Relaxed structures from a DFT study of an O vacancy near the interface of amorphous Al2O3 on amorphous SiO2

They can include metastable forms and reference structures, such as a clean host or a free molecule. Learned potentials proposed many of the starting structures, and made any amorphous part.

A periodic cell (Al52O147Si35, charge -2), relaxed in r2SCAN:
234
Lattice="11 0 0 0 11 0 0 0 24.3453" pbc="T T T"
Al 5.404 1.219 0.093
Al 2.552 2.611 0.138
Al 2.193 8.684 0.103
O 3.488 1.152 0.152
O 3.893 9.247 0.196
O 0.875 2.008 0.268
O 2.943 6.142 0.326
Si 6.881 7.397 0.341
Al 5.751 3.812 0.512
Si 8.621 5.174 0.507
Al 0.225 0.379 0.829
Al 10.45 2.912 0.772
O 1.708 10.269 0.83
Al 9.691 7.766 1.167
O 9.63 1.444 1.264
O 7.413 4.342 1.259
O 7.96 8.348 1.252
Al 3.488 10.757 1.299
O 5.9 6.684 1.36
O 5.172 0.332 1.713
O 9.431 6.04 1.674
O 1.887 8.001 1.704
O 2.784 3.366 1.77
Al 2.447 6.401 1.958
O 10.925 3.607 2.333
O 10.501 8.568 2.443
O 0.33 0.005 2.641
Al 8.523 1.288 2.595
Al 1.249 9.415 2.638
Al 4.326 3.502 2.727
Al 7.389 9.147 2.839
O 7.519 10.882 2.801
Al 10.34 5.193 2.973
O 1.291 5.489 2.966
Al 5.438 6.878 3.01
O 2.998 10.227 3.001
O 7.13 2.333 3.103
Al 1.585 3.644 3.056
Al 7.084 4.187 3.082
Al 5.913 0.951 3.194
O 3.69 6.55 3.262
O 5.87 8.507 3.332
O 8.768 4.451 3.727
O 4.479 2.048 3.773
Al 0.245 0.995 4.04
O 1.601 2.106 4.035
O 6.362 5.666 4.028
O 9.525 1.467 4.055
O 8.47 8.491 4.07
O 3.023 4.077 4.226
Al 10.245 8.096 4.197
O 10.22 6.349 4.298
O 0.977 8.717 4.369
Al 3.865 10.381 4.508
Al 3.038 5.787 4.736
O 5.553 10.917 4.656
Al 3.178 2.333 5.013
Al 9.142 5.285 5.329
Al 9.326 2.45 5.486
O 10.816 3.35 5.498
O 3.554 8.897 5.491
O 0.212 10.984 5.54
O 3.006 0.558 5.611
Al 7.878 8.294 5.738
Al 6.206 6.014 5.821
Al 1.863 8.424 5.812
O 4.363 5.763 5.865
O 8.024 6.486 6.029
O 1.961 6.668 6.032
O 8.342 3.766 6.128
O 7.951 10.098 6.121
Al 6.477 0.117 6.178
O 6.103 7.785 6.242
O 9.868 8.43 6.192
Al 9.677 10.463 6.46
Al 1.609 0.194 6.596
O 6.542 1.747 6.638
O 3.453 3.058 6.692
O 10.305 5.569 6.726
O 9.427 1.286 6.808
Al 4.698 8.654 6.798
Al 10.914 3.997 7.078
O 6.067 4.686 7.108
Al 7.075 3.249 7.195
O 5.572 10.099 7.243
Al 4.298 4.621 7.293
O 1.695 9.527 7.3
Al 9.81 7.034 7.547
O 1.258 1.488 7.737
O 1.49 4.314 7.714
Al 1.794 6.037 7.727
O 10.117 10.513 8.212
Al 10.481 1.349 8.341
Al 2.455 2.874 8.253
O 10.109 3.153 8.432
O 3.455 5.922 8.355
O 0.456 7.025 8.452
O 3.988 8.783 8.472
O 8.764 8.152 8.552
O 8.688 5.713 8.773
O 7.326 3.326 9.006
O 4.206 3.669 9
Al 2.408 9.387 8.967
Al 5.694 9.63 8.96
Al 8.921 9.748 9.238
O 7.304 10.415 9.324
Al 8.947 4.083 9.384
Al 7.734 7.026 9.415
O 5.033 0.129 9.713
O 6.208 7.952 9.652
Al 5.787 3.676 9.86
O 1.888 2.766 9.956
O 2.397 10.858 9.952
Al 3.657 5.366 10.136
O 10.804 1.059 10.201
Al 0.656 6.903 10.223
O 1.713 5.479 10.274
O 1.878 8.236 10.303
O 5.58 5.311 10.432
Al 6.643 0.654 10.512
Al 1.558 1.256 10.796
O 8.26 1.247 10.947
O 9.757 4.167 10.936
O 9.489 9.892 10.861
O 5.885 2.417 11.127
O 3.981 6.903 11.123
Al 3.992 10.825 11.085
Si 9.622 0.44 11.226
O 7.768 6.764 11.157
Al 5.839 6.988 11.235
O 10.317 7.265 11.216
Al 1.486 3.974 11.32
Si 2.899 8.002 11.623
O 3.305 4.153 11.707
O 3.643 9.348 11.909
O 5.798 10.899 11.938
O 3.089 1.02 12.021
O 0.922 2.359 12.214
Si 9.04 7.085 12.167
O 7.574 3.977 12.29
Si 9.155 4.296 12.433
Si 6.416 2.947 12.622
O 10.143 0.638 12.746
O 0.9 4.919 12.706
O 1.984 7.372 12.779
O 5.995 7.733 12.835
O 9.242 5.764 13.079
O 8.559 8.248 13.185
Si 10.772 2.013 13.344
Si 3.692 4.019 13.296
O 5.293 3.841 13.37
Si 6.059 0.221 13.502
O 6.831 1.664 13.525
O 9.72 3.205 13.454
Si 1.663 5.987 13.604
Si 3.205 1.101 13.658
Si 7.06 8.386 13.848
O 3.079 2.679 14.007
O 3.104 5.32 14.066
O 4.608 0.487 14.167
O 6.841 9.993 14.155
O 2.062 0.169 14.312
O 0.765 6.447 14.842
O 0.165 1.743 14.883
O 7.028 7.707 15.32
Si 1.091 0.599 15.545
O 0.245 10.389 16.157
Si 0.108 6.489 16.297
O 9.907 5.418 16.483
O 10.503 7.965 16.572
O 2.038 1.234 16.667
Si 6.92 7.773 16.934
Si 10.781 9.363 17.327
O 1.249 6.136 17.367
O 5.499 7.133 17.377
O 7.135 9.35 17.393
O 8.228 1.117 17.556
O 7.934 6.699 17.595
O 1.743 3.576 17.713
Si 8.949 5.465 17.8
O 8.299 3.957 17.907
O 3.194 8.004 17.889
Si 1.976 2.027 18.061
O 9.499 9.922 18.11
Si 8.018 10.551 18.124
Si 1.941 5.056 18.333
O 3.521 5.448 18.36
Si 4.278 6.901 18.39
Si 8.101 2.463 18.537
O 0.876 9.138 18.47
O 3.375 1.851 18.848
O 0.84 1.319 18.996
Si 2.366 8.86 18.971
O 6.59 2.291 19.122
O 9.828 5.927 19.085
O 3.137 10.259 19.071
O 7.346 10.815 19.582
O 9.144 2.319 19.787
O 1.176 5.047 19.762
Si 3.483 0.595 19.882
O 4.721 7.153 19.933
Si 6.447 1.054 20.186
O 4.968 0.502 20.389
Si 10.742 5.531 20.38
O 2.362 8.027 20.356
Si 0.847 1.126 20.635
O 2.378 0.788 21.057
O 9.774 4.479 21.141
O 10.798 0.042 21.152
O 0.381 2.537 21.24
Si 9.796 2.885 21.184
Si 3.691 7.502 21.175
O 0.111 6.578 21.511
O 6.843 1.678 21.594
O 10.017 8.78 21.929
O 4.285 8.775 21.968
O 3.45 6.203 22.086
Si 9.95 10.323 22.361
O 8.4 10.777 22.368
O 9.129 2.255 22.501
Si 0.058 7.748 22.615
Si 7.856 1.248 22.781
O 1.535 8.319 22.92
O 5.445 10.866 23.236
O 2.759 3.881 23.324
Si 4.995 9.364 23.299
Si 3.578 5.27 23.442
O 6.213 8.329 23.593
O 5.145 4.978 23.714
O 10.518 10.535 23.832
O 7.877 6.308 23.968
O 10.469 7.368 24.058
O 7.221 1.468 24.22
O 9.675 4.177 24.232

A periodic cell (Al52O147Si35, charge +2), relaxed in r2SCAN:
234
Lattice="11 0 0 0 11 0 0 0 24.3453" pbc="T T T"
Al 2.144 2.777 0.134
Al 5.681 1.296 0.201
O 0.549 2.108 0.238
O 2.836 6.399 0.226
O 3.507 9.378 0.195
Al 5.71 4.589 0.531
Si 8.479 5.21 0.535
Si 6.651 7.38 0.458
O 2.97 1.277 0.82
Al 10.958 0.551 0.947
O 5.112 2.94 0.876
Al 10.176 2.971 0.877
Al 9.577 7.758 1.189
O 5.64 6.358 1.328
O 7.792 8.249 1.312
O 9.437 1.428 1.39
O 7.289 4.386 1.398
Al 3.549 10.697 1.427
O 1.733 8.1 1.629
O 2.609 3.604 1.701
O 9.287 6.051 1.684
O 5.116 0.536 1.782
Al 3.849 2.379 2.022
Al 2.302 6.452 1.987
O 10.769 3.6 2.381
O 10.355 8.544 2.514
O 0.422 10.941 2.544
O 1.053 5.555 2.729
Al 8.421 1.233 2.786
Al 1.075 9.265 2.8
Al 7.26 9.093 2.916
O 7.375 10.851 2.864
Al 10.256 5.241 2.97
O 5.693 8.396 3.039
O 2.919 10.126 2.972
Al 1.45 3.733 3.086
Al 5.25 6.747 3.063
O 7.044 2.341 3.187
Al 7.213 4.13 3.227
O 3.507 6.474 3.297
Al 5.837 0.996 3.399
O 1.617 2.034 3.75
O 4.347 2.129 3.684
O 8.801 4.436 3.763
O 6.168 5.428 3.912
Al 0.271 0.959 4.039
O 9.524 1.38 4.104
O 8.306 8.375 4.097
O 10.181 6.305 4.345
Al 10.112 8.033 4.324
O 0.904 8.595 4.439
O 2.501 4.154 4.471
Al 3.714 10.337 4.573
O 5.417 10.85 4.674
Al 2.905 5.776 4.919
Al 3.023 2.43 4.993
Al 9.131 5.219 5.402
O 2.852 0.581 5.517
O 3.466 8.852 5.514
O 0.172 10.918 5.507
Al 9.374 2.314 5.608
O 10.911 3.114 5.552
O 4.341 5.676 5.841
Al 6.14 5.915 5.819
Al 7.822 8.204 5.825
O 7.913 6.369 5.945
Al 1.777 8.373 5.946
O 8.364 3.664 6.088
O 6.013 7.721 6.12
O 7.917 10.027 6.097
Al 6.449 0.03 6.209
O 1.933 6.651 6.207
O 9.792 8.347 6.177
O 6.565 1.699 6.434
Al 9.638 10.378 6.527
Al 1.541 0.174 6.618
O 3.472 2.965 6.661
O 10.293 5.46 6.738
Al 4.638 8.573 6.83
O 9.381 1.165 6.898
O 6.057 4.572 7.03
Al 0 3.905 7.088
Al 7.077 3.155 7.162
O 5.548 10.008 7.239
Al 4.295 4.514 7.306
O 1.647 9.534 7.331
O 1.236 1.458 7.745
O 1.565 4.252 7.704
Al 9.82 6.885 7.684
Al 1.835 5.957 7.992
O 10.142 10.411 8.247
Al 2.504 2.793 8.282
Al 10.486 1.281 8.422
O 10.114 3.096 8.409
O 3.565 5.851 8.366
O 0.423 6.985 8.503
O 8.727 8.102 8.513
O 3.933 8.751 8.469
O 8.68 5.67 8.732
O 4.235 3.531 8.944
O 7.326 3.266 8.951
Al 2.39 9.416 9.007
Al 5.684 9.59 8.981
Al 8.924 9.676 9.29
O 7.308 10.363 9.312
Al 8.95 4.025 9.369
Al 7.701 6.974 9.395
O 6.175 7.891 9.565
O 5.047 0.111 9.69
Al 5.791 3.62 9.84
O 2.414 10.899 9.944
O 1.876 2.749 9.95
O 1.727 5.49 10.118
O 10.819 1.015 10.23
Al 3.693 5.351 10.165
Al 0.648 6.92 10.295
O 1.865 8.248 10.291
O 5.574 5.27 10.379
Al 6.657 0.631 10.509
Al 1.567 1.258 10.845
O 8.279 1.232 10.907
O 9.787 4.173 10.895
O 9.479 9.87 10.905
O 5.884 2.389 11.106
O 7.73 6.735 11.124
O 3.971 6.897 11.093
Al 4.018 10.863 11.092
Al 5.819 6.97 11.185
O 10.252 7.281 11.174
Si 9.623 0.419 11.261
Al 1.46 3.978 11.267
Si 2.916 8.024 11.599
O 3.283 4.183 11.657
O 3.664 9.364 11.856
O 5.792 10.923 11.934
O 3.075 1.022 12.042
Si 8.996 7.086 12.148
O 0.916 2.398 12.211
O 7.58 3.969 12.179
Si 9.152 4.304 12.388
Si 6.421 2.963 12.589
O 0.872 5.018 12.566
O 1.96 7.412 12.721
O 5.942 7.826 12.698
O 10.149 0.659 12.77
O 9.214 5.767 13.047
O 8.512 8.259 13.136
Si 10.768 2.051 13.347
O 5.298 3.895 13.293
Si 3.693 4.06 13.255
O 9.702 3.23 13.426
Si 6.069 0.254 13.499
O 6.845 1.697 13.506
Si 1.632 6.028 13.539
Si 3.224 1.145 13.68
Si 6.998 8.414 13.749
O 3.099 2.73 13.985
O 3.064 5.354 14.002
O 6.839 10.008 14.127
O 4.628 0.532 14.172
O 2.096 0.25 14.394
O 0.705 6.494 14.748
O 0.184 1.843 14.886
O 6.867 7.605 15.142
Si 1.083 0.697 15.577
O 0.209 10.464 16.096
Si 0.061 6.531 16.206
O 9.874 5.431 16.352
O 10.498 8.01 16.558
Si 6.861 7.775 16.737
O 1.948 1.325 16.777
O 7.198 9.357 17.025
O 1.235 6.199 17.25
Si 10.761 9.438 17.258
O 7.821 6.657 17.394
O 5.441 7.321 17.355
O 8.132 1.139 17.492
Si 8.839 5.438 17.603
O 8.157 3.943 17.778
O 1.826 3.706 17.875
Si 7.959 10.516 17.881
O 3.21 8.338 17.957
O 9.461 9.976 18.032
Si 2.077 2.149 18.138
Si 1.938 5.25 18.321
O 3.487 5.714 18.385
Si 4.242 7.158 18.377
O 0.858 9.373 18.434
Si 8.161 2.466 18.479
O 3.55 1.93 18.799
O 9.698 5.917 18.896
Si 2.302 9.118 19.032
O 1.02 1.51 19.22
O 7.119 10.55 19.268
O 6.908 2.188 19.502
O 9.45 2.497 19.498
O 3.044 10.467 19.484
O 1.147 5.41 19.744
Si 3.618 0.866 20.019
O 4.672 7.375 19.958
Si 6.63 0.752 20.216
Si 10.63 5.777 20.191
O 2.225 8.166 20.354
O 5.079 0.673 20.602
Si 1.074 1.35 20.831
Si 9.755 3.086 20.98
O 9.919 4.655 21.087
Si 3.551 7.631 21.098
O 2.652 1.407 21.238
O 10.601 7.019 21.203
O 0.172 2.491 21.509
O 0.5 10.968 21.45
O 7.375 0.488 21.628
O 8.552 2.756 22.001
O 3.208 6.313 21.981
O 4.101 8.829 22.084
O 9.869 9.178 22.313
Si 10.725 7.82 22.571
Si 8.122 1.389 22.714
Si 10.598 10.538 22.71
O 1.277 8.129 22.896
O 9.482 0.625 23.164
O 2.463 4.025 23.339
Si 3.337 5.372 23.277
Si 4.741 9.474 23.385
O 5.135 0.002 23.509
O 4.896 5.049 23.475
O 5.879 8.426 23.902
O 7.239 1.716 24.017
O 7.526 6.221 24.022
O 10.117 7.272 23.98
O 0.387 10.347 24.149
O 9.415 4.133 24.229
Al 2.212 8.134 24.286

A periodic cell (Al52O147Si35), relaxed in r2SCAN:
234
Lattice="11 0 0 0 11 0 0 0 24.3453" pbc="T T T"
Al 5.494 1.146 0.136
O 0.771 2.244 0.115
Al 2.548 2.583 0.224
O 2.847 6.305 0.249
O 3.663 9.177 0.269
Si 6.836 7.515 0.379
O 4.439 2.488 0.509
Si 8.564 5.245 0.484
O 2.473 0.737 0.832
Al 10.366 2.969 0.791
Al 5.619 4.841 0.847
Al 0.616 0.619 0.892
Al 9.676 7.788 1.215
O 9.678 1.431 1.307
O 7.338 4.477 1.301
O 5.798 6.646 1.331
O 7.916 8.364 1.317
Al 3.554 10.565 1.506
O 1.755 8.035 1.631
O 5.161 0.277 1.708
O 9.364 6.072 1.673
O 2.576 3.518 1.802
Al 2.327 6.382 2.01
Al 4.265 3.222 2.204
O 10.808 3.61 2.372
Al 8.525 1.271 2.591
O 10.428 8.511 2.577
O 0.523 10.87 2.552
Al 1.145 9.206 2.833
O 7.471 10.888 2.823
O 1.113 5.543 2.887
Al 7.339 9.148 2.923
O 7.076 2.34 3.027
Al 10.259 5.209 2.977
Al 7.138 4.163 3.115
Al 5.326 6.846 3.075
O 2.972 9.961 3.059
Al 5.88 0.951 3.241
Al 1.445 3.674 3.156
O 5.774 8.488 3.217
O 3.572 6.526 3.292
O 4.432 2.135 3.628
O 8.742 4.429 3.738
O 1.56 2.022 3.941
Al 0.261 0.872 3.974
O 9.544 1.384 4.033
O 6.255 5.56 3.965
O 8.368 8.418 4.125
Al 10.15 8.013 4.338
O 2.661 4.112 4.436
O 10.164 6.287 4.353
O 0.935 8.562 4.483
Al 3.816 10.283 4.582
O 5.487 10.9 4.647
Al 2.959 5.767 4.857
Al 3.113 2.373 4.959
O 10.803 3.367 5.449
Al 9.141 5.198 5.386
O 2.957 0.536 5.538
Al 9.367 2.388 5.476
O 0.197 10.892 5.489
O 3.518 8.82 5.56
Al 6.184 5.936 5.82
Al 7.847 8.221 5.827
O 4.363 5.707 5.854
O 7.964 6.39 5.994
Al 1.827 8.36 5.951
O 8.326 3.672 6.088
O 7.928 10.052 6.126
Al 6.45 0.054 6.193
O 1.95 6.626 6.171
O 6.065 7.724 6.213
O 9.812 8.357 6.21
Al 9.653 10.429 6.475
Al 1.583 0.173 6.569
O 6.536 1.689 6.587
O 3.49 2.966 6.672
O 9.458 1.24 6.789
O 10.279 5.51 6.77
Al 4.671 8.558 6.867
Al 10.967 3.955 7.061
O 6.062 4.604 7.072
Al 7.074 3.176 7.182
O 5.543 10.028 7.236
Al 4.296 4.543 7.289
O 1.665 9.537 7.334
Al 9.808 6.954 7.638
O 1.247 1.465 7.702
O 1.542 4.257 7.692
Al 1.815 5.972 7.902
Al 2.494 2.808 8.25
O 10.101 10.477 8.213
Al 10.489 1.317 8.355
O 10.115 3.123 8.397
O 3.526 5.879 8.361
O 0.435 7.013 8.483
O 8.726 8.133 8.531
O 3.95 8.767 8.506
O 8.681 5.702 8.762
O 7.335 3.295 8.979
O 4.218 3.593 8.971
Al 2.388 9.412 9.004
Al 5.673 9.625 8.976
Al 8.9 9.722 9.249
O 7.287 10.402 9.316
Al 8.957 4.057 9.36
Al 7.704 7.004 9.403
O 6.18 7.927 9.596
O 5.023 0.133 9.703
Al 5.793 3.655 9.836
O 1.878 2.748 9.936
O 2.396 10.886 9.96
Al 3.676 5.35 10.143
O 10.804 1.041 10.195
O 1.707 5.482 10.157
Al 0.642 6.917 10.261
O 1.857 8.248 10.306
O 5.571 5.296 10.394
Al 6.637 0.659 10.505
Al 1.552 1.26 10.821
O 8.26 1.245 10.92
O 9.778 4.168 10.902
O 9.475 9.884 10.863
O 5.877 2.414 11.108
O 7.733 6.752 11.137
O 3.958 6.895 11.106
Al 3.997 10.852 11.099
Si 9.615 0.433 11.222
Al 5.81 6.988 11.188
O 10.271 7.278 11.191
Al 1.459 3.977 11.264
Si 2.898 8.016 11.614
O 3.279 4.175 11.668
O 3.646 9.359 11.883
O 5.783 10.931 11.935
O 3.069 1.023 12.047
Si 9.004 7.088 12.149
O 0.909 2.384 12.202
O 7.573 3.986 12.213
Si 9.151 4.305 12.393
Si 6.411 2.975 12.593
O 0.87 4.979 12.598
O 10.143 0.645 12.736
O 5.945 7.826 12.72
O 1.955 7.401 12.751
O 9.22 5.768 13.052
O 8.521 8.26 13.146
Si 10.756 2.03 13.329
O 5.286 3.891 13.313
Si 3.679 4.056 13.262
O 9.701 3.219 13.424
Si 6.065 0.261 13.496
O 6.837 1.705 13.507
Si 1.618 6.009 13.553
Si 3.217 1.142 13.682
Si 7.007 8.421 13.76
O 3.085 2.725 13.995
O 3.057 5.347 14.021
O 6.845 10.02 14.126
O 4.626 0.535 14.177
O 2.102 0.239 14.404
O 0.674 6.444 14.763
O 0.143 1.777 14.87
O 6.881 7.639 15.169
Si 1.058 0.652 15.573
O 0.244 10.375 16.081
Si 10.992 6.507 16.206
O 9.815 5.399 16.385
O 10.378 7.981 16.484
O 1.856 1.304 16.795
Si 6.819 7.784 16.768
O 7.124 9.366 17.101
Si 10.712 9.372 17.231
O 1.158 6.24 17.278
O 5.382 7.3 17.321
O 7.767 6.657 17.427
O 8.058 1.159 17.507
Si 8.809 5.461 17.665
O 1.802 3.723 17.755
O 8.139 3.964 17.882
Si 7.927 10.537 17.918
O 3.209 8.373 17.983
O 9.436 10.004 17.965
Si 1.981 2.175 18.129
Si 1.872 5.238 18.301
O 3.415 5.723 18.357
Si 4.203 7.15 18.378
O 0.756 9.156 18.431
Si 8.049 2.463 18.538
O 3.448 1.905 18.773
O 9.697 6.034 18.9
Si 2.212 9.04 19.063
O 0.901 1.649 19.233
O 6.711 2.197 19.447
O 7.188 10.584 19.353
O 2.756 10.478 19.494
O 9.262 2.386 19.628
O 1.071 5.279 19.721
O 4.667 7.301 19.945
Si 3.463 0.832 19.992
Si 6.497 0.766 20.211
Si 10.588 5.744 20.216
O 2.232 8.045 20.347
O 4.941 0.494 20.427
Si 0.966 1.443 20.856
O 9.694 4.66 20.984
Si 9.598 3.083 21.069
Si 3.557 7.51 21.123
O 2.561 1.45 21.211
O 10.725 6.897 21.305
O 0.372 0.06 21.421
O 0.068 2.59 21.534
O 7.097 0.654 21.681
O 3.268 6.174 21.984
O 8.431 2.8 22.138
O 4.12 8.685 22.099
O 9.954 9.121 22.218
Si 10.859 7.832 22.596
Si 10.496 10.555 22.693
Si 7.96 1.405 22.8
O 1.418 8.15 22.879
O 9.279 0.536 23.03
Si 3.431 5.264 23.325
O 4.967 10.957 23.339
O 2.621 3.908 23.373
Si 4.768 9.396 23.367
O 5.005 5.102 23.619
O 6.098 8.544 23.77
O 7.727 6.368 23.979
O 10.299 7.34 24.033
O 7.114 1.617 24.148
O 0.283 10.372 24.092
O 9.533 4.176 24.215
Al 2.302 8.04 24.308

A periodic cell (Al52O147Si35, charge -1, net moment 1 μB), relaxed in r2SCAN:
234
Lattice="11 0 0 0 11 0 0 0 24.3453" pbc="T T T"
Al 2.105 8.79 0.035
Al 5.27 1.078 0.096
O 3.475 1.152 0.122
Al 2.478 2.598 0.107
O 3.838 9.29 0.153
O 0.822 1.972 0.281
Al 6.013 3.705 0.412
O 3.146 6.026 0.358
Si 6.901 7.33 0.363
Si 8.718 5.187 0.489
Al 10.449 2.918 0.846
Al 0.167 0.38 0.927
O 1.689 10.332 0.856
Al 9.716 7.788 1.146
O 7.964 8.318 1.243
O 9.528 1.484 1.269
O 7.54 4.289 1.255
Al 3.436 10.732 1.344
O 5.945 6.553 1.361
O 1.897 8.004 1.603
O 5.144 0.322 1.724
O 2.769 3.313 1.74
O 9.467 6.062 1.669
Al 2.491 6.405 1.904
Al 4.432 3.284 2.383
O 10.926 3.548 2.409
O 10.532 8.541 2.447
Al 8.54 1.267 2.685
Al 1.241 9.377 2.657
O 0.28 10.98 2.692
O 1.272 5.482 2.78
Al 7.405 9.114 2.843
O 7.503 10.868 2.781
Al 10.411 5.211 2.946
Al 5.441 6.815 2.998
O 2.993 10.194 3.018
O 7.133 2.331 3.107
Al 1.614 3.642 3.071
Al 7.207 4.178 3.098
Al 5.918 0.937 3.223
O 3.687 6.525 3.263
O 5.879 8.453 3.269
O 4.499 2.096 3.722
O 8.841 4.458 3.718
O 1.661 2.037 3.957
O 6.354 5.565 3.993
Al 0.27 1 4.092
O 9.524 1.424 4.122
O 8.492 8.456 4.061
Al 10.274 8.066 4.22
O 10.295 6.321 4.305
O 2.825 4.109 4.357
O 1.011 8.684 4.373
Al 3.86 10.368 4.538
O 5.557 10.901 4.651
Al 3.073 5.784 4.778
Al 3.182 2.375 4.995
Al 9.199 5.254 5.327
O 3.584 8.877 5.498
O 3.027 0.567 5.601
Al 9.366 2.37 5.585
O 10.9 3.181 5.56
O 0.243 10.962 5.569
Al 7.924 8.254 5.747
Al 6.245 5.971 5.808
Al 1.89 8.411 5.836
O 4.417 5.738 5.865
O 8.052 6.436 5.984
O 8.396 3.732 6.116
O 2.007 6.663 6.061
O 7.995 10.061 6.106
Al 6.522 0.08 6.175
O 6.142 7.754 6.206
O 9.9 8.378 6.183
Al 9.719 10.411 6.501
Al 1.651 0.186 6.613
O 6.616 1.724 6.573
O 3.521 3.017 6.701
O 10.358 5.503 6.712
Al 4.74 8.616 6.8
O 9.434 1.214 6.891
Al 10.993 3.939 7.092
O 6.114 4.65 7.094
Al 7.122 3.219 7.186
O 5.616 10.066 7.235
Al 4.345 4.585 7.296
O 1.739 9.516 7.308
Al 9.861 6.961 7.574
O 1.561 4.281 7.724
O 1.306 1.46 7.765
Al 1.855 6.005 7.755
O 10.187 10.444 8.242
Al 2.522 2.838 8.276
Al 10.534 1.301 8.386
O 10.163 3.115 8.442
O 3.522 5.894 8.356
O 0.495 6.979 8.455
O 8.801 8.115 8.532
O 4.03 8.762 8.467
O 8.743 5.683 8.75
O 7.37 3.297 8.993
O 4.251 3.632 9.004
Al 2.457 9.379 8.977
Al 5.734 9.605 8.961
Al 8.962 9.7 9.254
O 7.347 10.385 9.322
Al 8.996 4.049 9.382
Al 7.773 6.989 9.401
O 6.25 7.918 9.622
O 5.075 0.103 9.717
Al 5.835 3.65 9.86
O 1.933 2.73 9.976
O 2.447 10.844 9.968
Al 3.704 5.336 10.141
O 10.846 1.016 10.226
Al 0.706 6.876 10.231
O 1.764 5.45 10.26
O 1.924 8.213 10.288
O 5.626 5.287 10.418
Al 6.683 0.629 10.514
Al 1.599 1.226 10.83
O 8.3 1.221 10.943
O 9.801 4.144 10.932
O 9.512 9.855 10.88
O 5.924 2.401 11.129
O 7.81 6.734 11.14
O 4.026 6.876 11.112
Al 4.038 10.812 11.105
Si 9.652 0.403 11.241
Al 5.879 6.968 11.21
O 10.354 7.241 11.2
Al 1.526 3.946 11.321
Si 2.947 7.979 11.609
O 3.343 4.134 11.714
O 3.693 9.321 11.9
O 5.826 10.903 11.947
O 3.106 0.97 12.072
O 0.954 2.33 12.238
Si 9.08 7.062 12.154
O 7.613 3.968 12.274
Si 9.197 4.276 12.429
Si 6.453 2.946 12.621
O 0.926 4.901 12.687
O 2.016 7.349 12.75
O 10.167 0.605 12.76
O 6.031 7.76 12.779
O 9.283 5.746 13.071
O 8.599 8.228 13.167
Si 3.728 4.012 13.304
Si 10.793 1.981 13.356
O 5.332 3.845 13.368
Si 6.107 0.227 13.506
O 6.874 1.67 13.528
O 9.751 3.183 13.455
Si 1.685 5.975 13.582
Si 3.25 1.089 13.708
Si 7.094 8.396 13.8
O 3.127 2.672 14.027
O 3.119 5.31 14.067
O 6.912 10.001 14.131
O 4.664 0.48 14.194
O 2.136 0.182 14.441
O 0.758 6.462 14.789
O 0.154 1.69 14.899
O 7.003 7.707 15.262
Si 1.095 0.595 15.617
Si 0.056 6.5 16.219
O 0.311 10.344 16.235
O 9.862 5.413 16.378
O 10.411 7.962 16.493
O 1.917 1.296 16.794
Si 6.877 7.798 16.864
O 1.2 6.193 17.305
O 5.439 7.209 17.317
Si 10.742 9.298 17.335
O 7.121 9.372 17.326
O 8.243 1.125 17.542
O 7.856 6.691 17.516
Si 8.89 5.475 17.682
O 1.65 3.655 17.794
O 8.228 3.972 17.817
O 3.209 8.156 17.966
O 9.476 9.916 18.107
Si 8.003 10.552 18.077
Si 1.851 2.111 18.167
Si 1.886 5.162 18.322
O 3.464 5.553 18.334
Si 4.259 6.985 18.373
Si 8.032 2.492 18.471
O 0.745 8.911 18.529
O 3.259 1.914 18.938
O 9.791 5.98 18.933
O 6.495 2.258 18.986
Si 2.249 8.841 19.062
O 0.722 1.456 19.163
O 2.736 10.348 19.258
O 7.295 10.81 19.531
O 9.03 2.461 19.775
O 1.139 5.235 19.765
O 4.768 7.156 19.916
Si 3.317 0.656 19.964
Si 6.308 1.015 20.032
O 4.852 0.392 20.25
Si 10.671 5.732 20.273
O 2.384 7.949 20.405
Si 0.746 1.291 20.805
Si 9.645 3.127 21.139
O 9.711 4.71 21.076
O 2.305 0.998 21.207
Si 3.75 7.461 21.168
O 10.931 6.893 21.321
O 10.742 0.199 21.419
O 0.188 2.688 21.377
O 6.607 1.671 21.453
O 4.298 8.766 21.965
O 3.566 6.178 22.12
O 9.747 8.965 22.055
O 8.755 2.699 22.41
Si 10.888 7.91 22.564
Si 9.814 10.484 22.565
O 8.338 0.155 22.673
Si 7.621 1.589 22.67
O 1.372 8.489 22.873
O 2.787 3.831 23.289
Si 5 9.305 23.312
O 5.563 10.789 23.295
Si 3.688 5.174 23.43
O 5.247 4.722 23.593
O 6.168 8.238 23.633
O 6.738 2.084 23.994
O 7.888 6.258 23.953
O 10.4 7.355 23.991
O 10.393 10.444 24.048
O 9.802 4.203 24.244
